Relaxed structures from a DFT study of these cases:
- the reaction N-H* + MoCl5 → N-MoCl4* + HCl at a full inhibitor layer of acetylacetone (enol) (bound by Hacac + NH2* → C5H7O2* + NH3; 3.4 per nm²), less one molecule per cell, on amorphous Si3N4 with 4.3 NH2 and 4.3 NH per nm²
- MoCl5 adsorbed on a full inhibitor layer of acetylacetone (enol) (bound by Hacac + NH2* → C5H7O2* + NH3; 3.4 per nm²), less one molecule per cell, on amorphous Si3N4 with 4.3 NH2 and 4.3 NH per nm²
- the reaction [C5H7O2]* + MoCl5 → Cl* + [C5H7O2]MoCl4 at a full inhibitor layer of acetylacetone (enol) (bound by Hacac + NH2* → C5H7O2* + NH3; 3.4 per nm²), less one molecule per cell, on amorphous Si3N4 with 4.3 NH2 and 4.3 NH per nm²
- the reaction N-H* + MoCl5 → N-MoCl4* + HCl at a full inhibitor layer of acetylacetone (enol) (bound by Hacac + NH2* → C5H7O2* + NH3; 3.4 per nm²) on amorphous Si3N4 with 4.3 NH2 and 4.3 NH per nm²
- the reaction [C5H7O2]* + MoCl5 → Cl* + [C5H7O2]MoCl4 at a full inhibitor layer of acetylacetone (enol) (bound by Hacac + NH2* → C5H7O2* + NH3; 3.4 per nm²) on amorphous Si3N4 with 4.3 NH2 and 4.3 NH per nm²
- MoCl5 adsorbed on a full inhibitor layer of acetylacetone (enol) (bound by Hacac + NH2* → C5H7O2* + NH3; 3.4 per nm²) on amorphous Si3N4 with 4.3 NH2 and 4.3 NH per nm²

They can include metastable forms and reference structures, such as a clean host or a free molecule. Learned potentials proposed many of the starting structures, and made any amorphous part.

A slab (C20Cl5H48MoN42O8Si31, net moment 1 μB), relaxed in r2SCAN+rVV10 with the first 39 atoms held:
155
Lattice="10.7284 0 0 0.5929 10.8538 0 0 0 30" pbc="T T F"
H 2.188 4.547 6
H 5.754 2.33 6.18
H 10.494 4.261 6.169
H 3.997 7.335 6.398
H 6.981 8.052 6.417
H 3.483 2.948 6.589
H 6.258 10.457 6.727
H 5.228 4.859 6.786
Si 1.007 4.577 6.898
H 1.956 8.568 7.009
H 10.335 1.802 7.178
N 3.734 6.919 7.282
Si 5.192 1.868 7.478
N 3.711 2.662 7.536
N 8.811 6.255 7.483
H 2.967 10.382 7.474
N 5.474 0.144 7.553
H 8.732 0.884 7.606
H 11.187 8.916 7.608
N 0.959 6.191 7.706
Si 7.428 7.49 7.714
N 8.138 0.096 7.828
Si 4.791 5.75 7.882
Si 2.231 7.385 7.867
N 10.335 8.554 8.019
N 1.193 3.546 8.275
Si 10.277 6.88 8.401
N 3.258 10.443 8.433
Si 10.619 2.415 8.501
N 6.178 6.616 8.522
Si 6.697 0.455 8.707
N 6.376 2.136 8.839
Si 2.889 3.427 8.774
Si 9.291 9.658 8.783
Si 8.696 4.95 8.914
N 7.897 8.588 8.904
N 9.094 3.269 8.985
N 3.942 4.813 9.137
N 2.371 7.853 9.543
N 0.546 1.132 9.548
Si 2.268 0.798 9.612
Si 3.49 9.263 9.636
Si 7.494 3.025 9.835
N 9.796 5.968 9.784
N 7.275 4.738 9.896
N 3.069 2.274 10.006
N 4.988 8.64 10.018
Si 6.647 8.921 10.044
Si 6.427 6.201 10.216
N 7.117 10.531 10.349
N 9.661 10.514 10.311
Si 3.931 5.101 10.826
N 3.435 10.571 10.803
Si 10.546 0.248 10.884
Si 1.968 7.078 11.113
N 7.046 7.588 11.093
N 5.015 6.292 11.244
N 2.317 5.347 11.335
N 7.775 2.426 11.441
Si 10.029 5.753 11.445
Si 8.446 10.343 11.514
Si 3.676 2.453 11.616
N 4.662 3.795 11.595
Si 4.715 7.956 11.635
N 0.984 9.675 11.621
N 11.111 7.054 11.748
N 10.52 4.105 11.762
N 3.045 7.995 12.144
N 4.761 1.268 12.194
N 10.512 1.358 12.241
Si 9.433 2.764 12.263
Si 1.413 4.236 12.349
Si 4.407 10.699 12.252
Si 10.655 8.57 12.435
N 8.974 8.858 12.361
Si 6.46 1.717 12.53
H 5.12 4.058 12.457
N 8.725 6.024 12.517
Si 7.935 7.513 12.521
N 2.235 2.716 12.597
N 5.3 9.28 12.605
N 7.436 0.39 12.919
Si 2.161 9.355 12.865
Si 1.291 1.372 13.166
H 8.524 5.274 13.175
N 2.958 10.841 13.3
H 5.319 9.076 13.612
O 6.22 2.855 13.727
H 7.761 10.654 13.699
N 9.03 3.242 13.833
O 1.134 4.817 13.909
H 3.42 6.274 13.907
O 7.017 7.589 13.913
N 0.879 8.801 13.883
H 3.795 4.551 14.06
H 8.512 2.618 14.43
H 9.719 3.733 14.402
H 6.175 5.227 14.433
C 3.361 5.412 14.578
O 0.747 1.609 14.745
H 0.983 8.157 14.657
C 1.95 5.117 14.928
O 5.668 0.271 15.044
C 6.333 3.174 15.013
H 9.309 6.638 15.012
O 4.485 8.268 15.096
H 9.392 8.4 15.067
H 3.094 2.694 15.154
C 6.572 4.624 15.249
C 7.418 7.648 15.196
H 7.651 4.798 15.312
H 10.481 10.56 15.272
H 3.39 0.998 15.492
H 3.948 5.626 15.466
C 8.873 7.527 15.474
H 9.002 1.179 15.614
C 1.42 1.578 15.875
C 2.867 1.891 15.854
C 9.362 0.253 16.062
C 5.937 0.91 16.067
C 6.266 2.316 16.067
O 9.971 4.515 16.069
C 5.11 8.075 16.142
H 6.139 4.949 16.193
C 1.526 5.145 16.219
C 6.533 7.818 16.21
H 9.123 10.518 16.441
H 9.064 7.498 16.544
H 3.233 2.141 16.848
C 10.948 4.811 16.759
H 2.276 5.431 16.946
H 6.417 2.777 17.035
C 0.808 1.198 17.05
C 10.298 0.552 17.172
H 6.965 7.773 17.202
C 5.857 0.25 17.417
H 3.446 8.612 17.387
H 6.832 10.087 17.353
C 4.393 8.084 17.465
Cl 0.815 8.351 17.561
H 4.803 0.178 17.708
H 4.175 7.05 17.757
H 1.395 1.262 17.957
H 6.39 0.796 18.195
O 9.958 0.15 18.339
C 10.842 4.824 18.258
H 5.006 8.505 18.263
H 9.815 4.635 18.564
H 0.764 4.054 18.684
H 0.453 5.782 18.657
Cl 8.657 8.728 19.168
Mo 10.849 9.441 19.562
Cl 2.335 10.148 19.824
Cl 0.487 7.606 20.84
Cl 10.208 10.809 21.285

A slab (C20Cl5H48MoN42O8Si31, net moment 1 μB), relaxed in r2SCAN+rVV10 with the first 39 atoms held:
155
Lattice="10.7284 0 0 0.5929 10.8538 0 0 0 30" pbc="T T F"
H 2.188 4.547 6
H 5.754 2.33 6.18
H 10.494 4.261 6.169
H 3.997 7.335 6.398
H 6.981 8.052 6.418
H 3.483 2.948 6.589
H 6.258 10.457 6.727
H 5.228 4.859 6.786
Si 1.007 4.577 6.898
H 1.956 8.568 7.009
H 10.335 1.802 7.178
N 3.734 6.919 7.282
Si 5.192 1.868 7.478
N 3.711 2.662 7.536
N 8.811 6.255 7.483
H 2.967 10.382 7.474
N 5.474 0.144 7.553
H 8.732 0.884 7.606
H 11.187 8.916 7.608
N 0.959 6.191 7.706
Si 7.428 7.49 7.714
N 8.138 0.096 7.828
Si 4.791 5.75 7.882
Si 2.231 7.385 7.867
N 10.335 8.554 8.019
N 1.193 3.546 8.275
Si 10.277 6.88 8.401
N 3.258 10.443 8.433
Si 10.619 2.415 8.501
N 6.178 6.616 8.522
Si 6.697 0.455 8.707
N 6.376 2.136 8.839
Si 2.889 3.427 8.774
Si 9.291 9.658 8.783
Si 8.696 4.95 8.914
N 7.897 8.588 8.904
N 9.094 3.269 8.985
N 3.942 4.813 9.137
N 2.371 7.853 9.543
N 0.547 1.132 9.547
Si 2.268 0.798 9.612
Si 3.49 9.264 9.636
Si 7.494 3.025 9.838
N 9.793 5.969 9.786
N 7.275 4.739 9.897
N 3.07 2.274 10.005
N 4.989 8.641 10.018
Si 6.648 8.92 10.045
Si 6.428 6.201 10.216
N 7.118 10.531 10.349
N 9.661 10.511 10.311
Si 3.932 5.101 10.825
N 3.433 10.571 10.803
Si 10.545 0.25 10.884
Si 1.967 7.078 11.11
N 7.05 7.587 11.094
N 5.015 6.294 11.243
N 2.315 5.346 11.325
N 7.774 2.431 11.446
Si 10.024 5.755 11.449
Si 8.445 10.345 11.513
Si 3.674 2.455 11.616
N 4.66 3.797 11.6
Si 4.712 7.956 11.634
N 0.98 9.68 11.63
N 11.108 7.055 11.744
N 10.515 4.108 11.771
N 3.042 7.993 12.143
N 4.76 1.27 12.193
N 10.51 1.36 12.237
Si 9.432 2.763 12.269
Si 1.414 4.237 12.34
Si 4.404 10.701 12.254
Si 10.654 8.568 12.434
N 8.972 8.861 12.368
Si 6.458 1.72 12.539
H 5.105 4.063 12.468
N 8.727 6.031 12.533
Si 7.93 7.517 12.529
N 2.231 2.718 12.594
N 5.297 9.28 12.603
N 7.439 0.393 12.918
Si 2.161 9.353 12.867
Si 1.286 1.375 13.167
H 8.528 5.288 13.198
N 2.955 10.84 13.302
H 5.32 9.087 13.61
O 6.222 2.849 13.744
H 7.752 10.654 13.692
H 3.557 6.156 13.814
N 9.042 3.204 13.853
O 1.153 4.856 13.889
O 7.002 7.59 13.918
N 0.882 8.78 13.887
H 3.763 4.421 14.135
H 8.581 2.527 14.443
H 9.723 3.716 14.412
H 6.234 5.19 14.514
C 3.403 5.366 14.554
H 1.013 8.069 14.596
O 0.758 1.604 14.747
C 1.962 5.223 14.882
O 5.59 0.257 14.951
C 6.349 3.125 15.043
H 9.33 8.508 15.035
H 10.205 10.829 14.973
H 3.441 1.646 15.097
H 9.292 6.746 15.064
O 4.421 8.218 15.077
C 7.379 7.695 15.205
C 6.619 4.564 15.319
H 7.699 4.724 15.39
H 3.983 5.603 15.44
C 8.839 7.644 15.491
C 1.474 1.375 15.839
H 2.706 3.077 15.828
C 2.814 1.994 15.922
C 9.321 0.239 15.992
C 5.786 0.864 16.009
H 9.084 1.306 16.002
O 9.992 4.657 16.004
C 6.23 2.238 16.068
C 1.501 5.427 16.147
C 5.037 7.989 16.12
C 6.474 7.826 16.208
H 6.183 4.872 16.267
H 9.043 10.526 16.313
H 9.027 7.666 16.564
C 10.905 5.144 16.673
C 10.439 0.009 16.942
C 0.983 0.612 16.865
H 3.297 1.768 16.869
H 2.236 5.77 16.864
H 6.374 2.659 17.056
H 6.892 7.813 17.206
H 5.135 10.512 17.229
C 5.489 0.192 17.323
H 3.26 8.188 17.314
C 4.29 7.853 17.425
H 6.854 10.302 17.538
H 1.627 0.449 17.718
H 4.294 6.803 17.737
O 10.817 10.09 17.928
C 10.696 5.458 18.127
H 5.458 0.881 18.164
H 4.783 8.402 18.23
H 10.9 6.513 18.33
H 9.679 5.215 18.423
H 0.67 4.888 18.742
Cl 8.342 1.116 19.192
Cl 8.494 8.648 19.216
Mo 10.215 10.114 19.865
Cl 0.978 8.371 20.201
Cl 0.626 0.753 20.297
Cl 9.449 10.129 21.974

A slab (C20H48N42O8Si31), relaxed in r2SCAN+rVV10 with the first 39 atoms held:
149
Lattice="10.7284 0 0 0.5929 10.8538 0 0 0 27.5" pbc="T T F"
H 2.188 4.547 6
H 5.754 2.33 6.18
H 10.494 4.261 6.169
H 3.997 7.335 6.398
H 6.981 8.052 6.417
H 3.483 2.948 6.589
H 6.258 10.457 6.727
H 5.228 4.859 6.786
Si 1.007 4.577 6.898
H 1.956 8.568 7.009
H 10.335 1.802 7.178
N 3.734 6.919 7.282
Si 5.192 1.868 7.478
N 3.711 2.662 7.536
N 8.811 6.255 7.483
H 2.967 10.382 7.474
N 5.474 0.144 7.553
H 8.732 0.884 7.605
H 11.187 8.916 7.608
N 0.959 6.191 7.706
Si 7.428 7.49 7.714
N 8.138 0.096 7.828
Si 4.791 5.75 7.882
Si 2.231 7.385 7.867
N 10.335 8.554 8.019
N 1.193 3.546 8.275
Si 10.277 6.88 8.401
N 3.258 10.443 8.433
Si 10.619 2.415 8.501
N 6.178 6.616 8.522
Si 6.697 0.455 8.707
N 6.376 2.136 8.839
Si 2.889 3.427 8.774
Si 9.291 9.658 8.783
Si 8.696 4.95 8.914
N 7.897 8.588 8.904
N 9.094 3.269 8.985
N 3.942 4.813 9.137
N 2.371 7.853 9.543
Si 2.266 0.799 9.611
N 0.545 1.132 9.55
Si 3.489 9.264 9.635
Si 7.496 3.026 9.838
N 9.793 5.967 9.787
N 7.275 4.739 9.896
N 3.071 2.273 10.003
N 4.988 8.639 10.015
Si 6.647 8.921 10.043
Si 6.427 6.2 10.215
N 7.115 10.532 10.348
N 9.662 10.513 10.315
Si 3.931 5.1 10.824
N 3.431 10.571 10.801
Si 10.547 0.252 10.893
Si 1.964 7.078 11.111
N 7.054 7.585 11.088
N 5.016 6.292 11.245
N 2.313 5.344 11.324
N 7.777 2.434 11.448
Si 10.023 5.755 11.451
Si 8.443 10.347 11.514
Si 3.667 2.453 11.618
N 4.659 3.794 11.597
Si 4.706 7.956 11.63
N 0.983 9.677 11.63
N 11.105 7.056 11.744
N 10.51 4.109 11.781
N 3.042 7.991 12.143
N 4.758 1.271 12.197
N 10.511 1.357 12.25
Si 9.437 2.758 12.284
Si 1.415 4.229 12.339
Si 4.399 10.702 12.251
Si 10.654 8.57 12.437
N 8.97 8.865 12.373
Si 6.456 1.726 12.526
H 5.086 4.064 12.472
N 8.724 6.034 12.537
Si 7.929 7.52 12.522
N 2.229 2.712 12.592
N 5.302 9.284 12.591
N 7.425 0.394 12.918
Si 2.16 9.351 12.874
Si 1.286 1.371 13.204
H 8.534 5.295 13.21
N 2.962 10.834 13.301
H 5.318 9.081 13.594
O 6.212 2.849 13.736
H 7.753 10.66 13.701
H 3.633 6.024 13.772
N 9.051 3.189 13.879
O 1.165 4.853 13.891
O 6.98 7.595 13.905
N 0.878 8.783 13.886
H 3.757 4.297 14.191
H 9.748 3.697 14.421
H 6.235 5.224 14.396
H 8.649 2.476 14.473
C 3.437 5.281 14.549
H 0.994 8.11 14.633
O 0.794 1.618 14.769
H 9.521 0.09 14.866
C 1.989 5.219 14.867
C 6.373 3.182 15.009
O 4.382 8.169 14.996
H 9.287 8.513 15.009
O 5.686 0.266 15.112
H 3.47 1.696 15.142
H 9.241 6.753 15.093
C 6.617 4.634 15.229
C 7.337 7.709 15.191
H 7.694 4.806 15.31
H 4.014 5.543 15.429
C 8.79 7.666 15.49
C 9.346 0.153 15.942
C 1.514 1.229 15.852
C 2.832 1.899 16.007
C 6.018 0.927 16.098
C 6.327 2.335 16.072
H 2.681 2.98 16.071
O 10.013 4.765 16.058
C 1.535 5.512 16.118
C 4.983 8.04 16.063
H 9.217 1.212 16.184
H 6.162 4.975 16.157
C 6.413 7.849 16.18
H 9.042 10.448 16.203
C 10.928 5.34 16.649
H 8.988 7.733 16.556
C 1.053 0.309 16.725
C 11.107 10.441 16.705
H 2.28 5.887 16.809
H 3.343 1.557 16.905
H 6.511 2.804 17.032
H 6.818 7.846 17.185
H 3.173 8.341 17.179
C 4.214 8.079 17.364
O 10.982 9.411 17.365
H 6.627 10.068 17.384
H 1.719 0.021 17.529
C 6.068 0.295 17.472
H 4.266 7.101 17.853
H 6.966 0.6 18.012
C 10.707 5.91 18.029
H 10.89 6.989 18.019
H 5.21 0.637 18.058
H 4.659 8.795 18.06
H 9.69 5.704 18.357
H 0.688 5.473 18.737

A slab (C20H48N42O8Si31), relaxed in r2SCAN+rVV10 with the first 39 atoms held:
149
Lattice="10.7284 0 0 0.5929 10.8538 0 0 0 27.5" pbc="T T F"
H 2.188 4.547 6
H 5.754 2.33 6.18
H 10.494 4.261 6.169
H 3.997 7.335 6.398
H 6.981 8.052 6.417
H 3.483 2.948 6.589
H 6.258 10.457 6.727
H 5.228 4.859 6.786
Si 1.007 4.577 6.898
H 1.956 8.568 7.009
H 10.335 1.802 7.178
N 3.734 6.919 7.282
Si 5.192 1.868 7.478
N 3.711 2.662 7.536
N 8.811 6.255 7.483
H 2.967 10.382 7.474
N 5.474 0.144 7.553
H 8.732 0.884 7.605
H 11.187 8.916 7.608
N 0.959 6.191 7.706
Si 7.428 7.49 7.714
N 8.138 0.096 7.828
Si 4.791 5.75 7.882
Si 2.231 7.385 7.867
N 10.335 8.554 8.019
N 1.193 3.546 8.275
Si 10.277 6.88 8.401
N 3.258 10.443 8.433
Si 10.619 2.415 8.501
N 6.178 6.616 8.522
Si 6.697 0.455 8.707
N 6.376 2.136 8.839
Si 2.889 3.427 8.774
Si 9.291 9.658 8.783
Si 8.696 4.95 8.914
N 7.897 8.588 8.904
N 9.094 3.269 8.985
N 3.942 4.813 9.137
N 2.371 7.853 9.543
Si 2.265 0.799 9.611
N 0.545 1.132 9.55
Si 3.489 9.264 9.635
Si 7.496 3.026 9.838
N 9.793 5.967 9.787
N 7.275 4.739 9.896
N 3.071 2.273 10.003
N 4.988 8.639 10.015
Si 6.647 8.92 10.043
Si 6.427 6.2 10.215
N 7.115 10.532 10.348
N 9.662 10.513 10.315
Si 3.931 5.1 10.824
N 3.431 10.571 10.801
Si 10.547 0.252 10.893
Si 1.964 7.078 11.111
N 7.054 7.585 11.088
N 5.016 6.292 11.245
N 2.313 5.344 11.324
N 7.777 2.435 11.448
Si 10.023 5.755 11.451
Si 8.443 10.347 11.514
Si 3.667 2.453 11.618
N 4.659 3.794 11.597
Si 4.706 7.956 11.63
N 0.983 9.677 11.63
N 11.105 7.056 11.745
N 10.51 4.109 11.782
N 3.042 7.991 12.143
N 4.758 1.271 12.197
N 10.511 1.357 12.25
Si 9.437 2.758 12.284
Si 1.415 4.229 12.339
Si 4.399 10.702 12.251
Si 10.654 8.57 12.437
N 8.97 8.864 12.373
Si 6.456 1.726 12.526
H 5.086 4.064 12.472
N 8.724 6.034 12.538
Si 7.928 7.52 12.522
N 2.229 2.712 12.592
N 5.302 9.284 12.59
N 7.425 0.394 12.918
Si 2.16 9.351 12.874
Si 1.286 1.371 13.204
H 8.533 5.295 13.209
N 2.962 10.834 13.301
H 5.318 9.082 13.593
O 6.212 2.849 13.736
H 7.752 10.66 13.7
H 3.635 6.02 13.772
N 9.051 3.189 13.879
O 1.165 4.854 13.891
O 6.979 7.595 13.904
N 0.878 8.783 13.887
H 3.757 4.294 14.192
H 9.749 3.698 14.421
H 6.235 5.223 14.397
H 8.65 2.476 14.473
C 3.438 5.278 14.55
H 0.993 8.111 14.634
O 0.795 1.618 14.769
H 9.521 0.089 14.867
C 1.99 5.217 14.868
C 6.373 3.181 15.009
O 4.379 8.168 14.994
H 9.284 8.511 15.011
O 5.685 0.266 15.11
H 3.47 1.702 15.139
H 9.239 6.752 15.094
C 6.617 4.633 15.23
C 7.334 7.707 15.191
H 7.694 4.805 15.313
H 4.016 5.539 15.43
C 8.787 7.664 15.491
C 9.348 0.151 15.943
C 1.515 1.228 15.851
C 2.833 1.899 16.007
C 6.018 0.925 16.097
C 6.328 2.333 16.072
H 2.681 2.98 16.077
O 10.014 4.765 16.057
C 1.537 5.51 16.119
C 4.979 8.039 16.06
H 9.221 1.21 16.186
H 6.16 4.974 16.158
C 6.409 7.847 16.179
H 9.044 10.446 16.205
C 10.929 5.339 16.649
H 8.984 7.731 16.558
C 1.056 0.306 16.722
C 11.111 10.437 16.702
H 2.282 5.883 16.81
H 3.346 1.553 16.902
H 6.512 2.801 17.032
H 6.813 7.843 17.185
H 3.164 8.319 17.173
C 4.21 8.085 17.361
O 10.988 9.404 17.358
H 6.643 10.063 17.377
H 1.724 0.017 17.526
C 6.068 0.291 17.469
H 4.289 7.12 17.874
H 5.199 0.617 18.049
H 6.957 0.608 18.018
C 10.708 5.909 18.029
H 10.893 6.988 18.019
H 4.64 8.827 18.039
H 9.691 5.706 18.356
H 0.687 5.47 18.738

A slab (C15ClH41N42O6Si31), relaxed in r2SCAN+rVV10 with the first 39 atoms held:
136
Lattice="10.7284 0 0 0.5929 10.8538 0 0 0 30" pbc="T T F"
H 2.188 4.547 6
H 5.754 2.33 6.18
H 10.494 4.261 6.169
H 3.997 7.335 6.398
H 6.981 8.052 6.417
H 3.483 2.948 6.589
H 6.258 10.457 6.727
H 5.228 4.859 6.786
Si 1.007 4.577 6.898
H 1.956 8.568 7.009
H 10.335 1.802 7.178
N 3.734 6.919 7.282
Si 5.192 1.868 7.478
N 3.711 2.662 7.536
N 8.811 6.255 7.483
H 2.967 10.382 7.474
N 5.474 0.144 7.553
H 8.732 0.884 7.606
H 11.187 8.916 7.608
N 0.959 6.191 7.706
Si 7.428 7.49 7.714
N 8.138 0.096 7.828
Si 4.791 5.75 7.882
Si 2.231 7.385 7.867
N 10.335 8.554 8.019
N 1.193 3.546 8.275
Si 10.277 6.88 8.401
N 3.258 10.443 8.433
Si 10.619 2.415 8.501
N 6.178 6.616 8.522
Si 6.697 0.455 8.707
N 6.376 2.136 8.839
Si 2.889 3.427 8.774
Si 9.291 9.658 8.783
Si 8.696 4.95 8.914
N 7.897 8.588 8.904
N 9.094 3.269 8.985
N 3.942 4.813 9.137
N 2.371 7.853 9.543
Si 2.267 0.797 9.614
N 0.547 1.139 9.558
Si 3.489 9.264 9.636
Si 7.498 3.023 9.836
N 9.79 5.97 9.787
N 7.276 4.737 9.898
N 3.072 2.273 10.002
N 4.987 8.637 10.019
Si 6.646 8.918 10.045
Si 6.428 6.198 10.216
N 7.116 10.529 10.347
N 9.663 10.52 10.312
Si 3.931 5.099 10.824
N 3.433 10.569 10.805
Si 10.545 0.259 10.897
Si 1.963 7.076 11.107
N 7.053 7.582 11.091
N 5.016 6.29 11.246
N 2.312 5.342 11.32
N 7.778 2.422 11.44
Si 10.02 5.754 11.449
Si 8.446 10.345 11.509
Si 3.671 2.454 11.613
N 4.66 3.796 11.601
Si 4.701 7.951 11.632
N 0.981 9.681 11.625
N 11.106 7.054 11.739
N 10.507 4.104 11.765
N 3.037 7.988 12.142
N 4.758 1.27 12.184
N 10.513 1.359 12.265
Si 9.429 2.761 12.281
Si 1.408 4.228 12.325
Si 4.401 10.701 12.258
Si 10.656 8.569 12.429
N 8.975 8.861 12.357
Si 6.456 1.714 12.516
H 5.093 4.073 12.471
N 8.729 6.034 12.543
Si 7.938 7.519 12.519
N 2.23 2.717 12.586
N 5.293 9.274 12.597
N 7.426 0.385 12.912
Si 2.157 9.353 12.863
Si 1.296 1.38 13.215
H 8.546 5.301 13.225
N 2.957 10.833 13.308
H 5.337 9.093 13.6
O 6.318 2.849 13.721
H 7.747 10.655 13.693
H 3.62 5.926 13.835
N 9.028 3.239 13.858
O 1.129 4.87 13.871
O 7.021 7.604 13.928
N 0.882 8.773 13.879
H 3.679 4.191 14.247
H 9.721 3.763 14.385
H 8.59 2.565 14.468
C 3.385 5.183 14.603
H 6.138 5.246 14.566
H 1.019 8.055 14.579
O 5.355 0.255 14.814
C 1.932 5.167 14.881
C 6.022 3.154 14.98
H 9.409 7.154 14.988
H 9.226 8.91 15.039
O 4.415 8.022 15.05
Cl 0.826 1.777 15.189
C 7.397 7.831 15.19
C 6.459 4.534 15.332
H 7.552 4.574 15.361
H 3.948 5.422 15.498
C 8.855 7.97 15.457
C 4.933 0.994 15.702
C 5.373 2.362 15.874
O 9.858 5.009 15.916
C 1.454 5.442 16.129
C 5.047 7.933 16.102
C 6.489 7.932 16.199
H 6.072 4.845 16.3
H 3.992 10.486 16.283
H 9.056 7.96 16.526
C 10.821 5.357 16.598
C 3.937 0.476 16.709
H 5.124 2.836 16.816
H 2.202 5.711 16.864
H 3.232 1.251 17.012
H 6.907 8.03 17.193
H 3.246 8.029 17.262
C 4.302 7.812 17.415
H 4.481 0.147 17.601
H 4.409 6.792 17.8
C 10.613 5.711 18.057
H 4.717 8.479 18.173
H 9.549 5.795 18.267
H 0.398 6.639 18.319
H 0.308 4.923 18.686

A slab (C15Cl5H43MoN43O6Si31, net moment 1 μB), relaxed in r2SCAN+rVV10 with the first 39 atoms held:
144
Lattice="10.7284 0 0 0.5929 10.8538 0 0 0 30" pbc="T T F"
H 2.188 4.547 6
H 5.754 2.33 6.18
H 10.494 4.261 6.169
H 3.997 7.335 6.398
H 6.981 8.052 6.417
H 3.483 2.948 6.589
H 6.258 10.457 6.727
H 5.228 4.859 6.786
Si 1.007 4.577 6.898
H 1.956 8.568 7.009
H 10.335 1.802 7.178
N 3.734 6.919 7.282
Si 5.192 1.868 7.478
N 3.711 2.662 7.536
N 8.811 6.255 7.483
H 2.967 10.382 7.474
N 5.474 0.144 7.553
H 8.732 0.884 7.606
H 11.187 8.916 7.608
N 0.959 6.191 7.706
Si 7.428 7.49 7.714
N 8.138 0.096 7.828
Si 4.791 5.75 7.882
Si 2.231 7.385 7.867
N 10.335 8.554 8.019
N 1.193 3.546 8.275
Si 10.277 6.88 8.401
N 3.258 10.443 8.433
Si 10.619 2.415 8.501
N 6.178 6.616 8.522
Si 6.697 0.455 8.707
N 6.376 2.136 8.839
Si 2.889 3.427 8.774
Si 9.291 9.658 8.783
Si 8.696 4.95 8.914
N 7.897 8.588 8.904
N 9.094 3.269 8.985
N 3.942 4.813 9.137
N 2.371 7.853 9.543
Si 2.255 0.795 9.611
N 0.533 1.127 9.551
Si 3.486 9.263 9.634
Si 7.502 3.026 9.84
N 9.798 5.962 9.787
N 7.276 4.739 9.895
N 3.055 2.267 10.005
N 4.986 8.643 10.013
Si 6.645 8.919 10.039
Si 6.427 6.2 10.215
N 7.106 10.531 10.344
N 9.648 10.503 10.325
Si 3.933 5.098 10.825
N 3.418 10.568 10.805
Si 10.529 0.256 10.896
Si 1.965 7.077 11.108
N 7.051 7.588 11.09
N 5.014 6.295 11.237
N 2.315 5.35 11.319
N 7.805 2.449 11.453
Si 10.027 5.761 11.453
Si 8.421 10.342 11.521
Si 3.669 2.449 11.615
N 4.648 3.788 11.576
Si 4.708 7.955 11.624
N 11.104 7.065 11.736
N 0.966 9.692 11.656
N 10.528 4.126 11.815
N 3.041 7.994 12.138
N 4.747 1.267 12.226
N 10.505 1.368 12.249
Si 4.394 10.699 12.247
Si 9.441 2.778 12.294
H 5.147 3.976 12.447
Si 1.437 4.247 12.358
Si 10.643 8.568 12.445
N 8.956 8.865 12.399
Si 6.459 1.787 12.541
N 8.726 6.037 12.533
Si 7.913 7.513 12.535
N 2.232 2.713 12.608
N 5.292 9.279 12.602
N 7.381 0.397 12.909
Si 2.157 9.342 12.876
Si 1.295 1.366 13.175
H 8.548 5.307 13.217
N 2.955 10.83 13.313
H 5.237 9.038 13.6
H 7.726 10.657 13.692
N 6.189 2.955 13.765
H 3.694 6.155 13.775
N 9.041 3.25 13.89
O 1.262 4.882 13.911
O 6.951 7.548 13.909
N 0.889 8.738 13.894
H 6.976 3.508 14.076
H 3.889 4.421 14.062
H 9.738 3.769 14.426
H 8.597 2.587 14.509
C 3.55 5.359 14.509
H 5.618 2.668 14.55
H 1.041 7.986 14.556
O 0.683 1.596 14.708
H 8.901 0.53 14.789
C 2.115 5.241 14.872
H 9.328 8.217 15.021
O 4.348 8.328 15.024
H 9.082 6.48 15.219
C 7.289 7.646 15.205
H 2.913 2.76 15.45
H 4.167 5.571 15.38
C 8.727 7.462 15.538
H 10.774 10.405 15.47
C 9.286 0.114 15.725
C 1.085 1.782 15.946
O 10.17 4.708 16.037
Cl 5.999 0.523 16.149
H 3.069 1.12 16.055
C 1.683 5.474 16.143
C 4.972 8.22 16.084
H 9.109 10.312 16.131
C 2.518 2.06 16.187
C 6.381 7.903 16.184
H 8.893 7.561 16.609
C 9.568 1.177 16.725
C 0.361 5.219 16.676
H 2.437 5.812 16.843
C 0.133 1.714 16.937
H 2.707 2.425 17.193
H 6.789 7.927 17.186
H 3.214 8.642 17.228
Cl 6.372 3.528 17.281
C 4.273 8.453 17.397
O 8.622 1.545 17.491
H 0.353 2.138 17.907
H 4.726 9.313 17.9
C 10.883 5.581 18.128
H 4.405 7.598 18.065
Mo 6.762 1.428 18.224
H 11.087 6.642 18.292
H 9.865 5.344 18.428
H 0.86 5.031 18.758
Cl 7.953 10.108 18.828
Cl 4.646 1.141 19.059
Cl 7.458 2.367 20.182
